Relaxed surfaces of ScIn2Sn (P4/mmm)

Miller indices refer to the conventional cell with roughly a = 4.4 Å, c = 4.7 Å. A slab's termination, or an adsorbate's site, needn't be the most stable one. Unless it was free, the lattice is the bulk crystal's, which may come from another functional.

A (111) slab with O added as an adsorbate (6 In, 1 O, 3 Sc and 3 Sn atoms), relaxed in RPBE with the first 8 atoms held:
13
Lattice="6.3698 0 0 3.1849 5.8244 0 0 0 20.2331" pbc="T T F"
In 1.613 2.896 5.938
In 4.757 2.896 5.938
Sn 6.37 5.78 6.103
Sc 3.185 5.79 6.441
In 1.592 1.171 8.867
In 4.777 1.171 8.867
Sn 3.185 4.083 8.867
Sc 6.37 4.083 8.867
Sn 6.349 2.3 11.463
Sc 3.156 2.642 11.463
In 7.504 5.37 11.739
O 2.927 4.186 12.539
In 4.515 5.584 13.412

A (111) slab with O added as an adsorbate (6 In, 1 O, 3 Sc and 3 Sn atoms), relaxed in RPBE with the first 8 atoms held:
13
Lattice="6.3698 0 0 3.1849 5.8244 0 0 0 20.2331" pbc="T T F"
In 1.613 2.896 5.938
In 4.757 2.896 5.938
Sn 6.37 5.78 6.103
Sc 3.185 5.79 6.441
In 1.592 1.171 8.867
In 4.777 1.171 8.867
Sn 3.185 4.083 8.867
Sc 6.37 4.083 8.867
Sc 3.191 2.218 11.502
Sn 6.375 2.348 11.484
In 8.043 5.147 11.78
In 4.707 5.156 11.755
O 3.193 0.637 12.574

A (111) slab (6 In, 3 Sc and 3 Sn atoms), relaxed in RPBE with the first 8 atoms held:
12
Lattice="6.3698 0 0 3.1849 5.8244 0 0 0 20.2331" pbc="T T F"
In 1.613 2.896 5.938
In 4.757 2.896 5.938
Sn 6.37 5.78 6.103
Sc 3.185 5.79 6.441
In 1.592 1.171 8.867
In 4.777 1.171 8.867
Sn 3.185 4.083 8.867
Sc 6.37 4.083 8.867
Sc 3.185 2.393 11.298
Sn 6.369 2.416 11.606
In 4.758 5.284 11.78
In 7.984 5.286 11.788

A (111) slab with CO added as an adsorbate (1 C, 6 In, 1 O, 3 Sc and 3 Sn atoms), relaxed in RPBE with the first 8 atoms held:
14
Lattice="6.3698 0 0 3.1849 5.8244 0 0 0 20.2331" pbc="T T F"
In 1.613 2.896 5.938
In 4.757 2.896 5.938
Sn 6.37 5.78 6.103
Sc 3.185 5.79 6.441
In 1.592 1.171 8.867
In 4.777 1.171 8.867
Sn 3.185 4.083 8.867
Sc 6.37 4.083 8.867
Sc 3.185 2.371 11.351
Sn 6.37 2.349 11.569
In 4.758 5.25 11.738
In 7.981 5.25 11.738
C 3.185 2.534 13.617
O 3.185 2.592 14.771
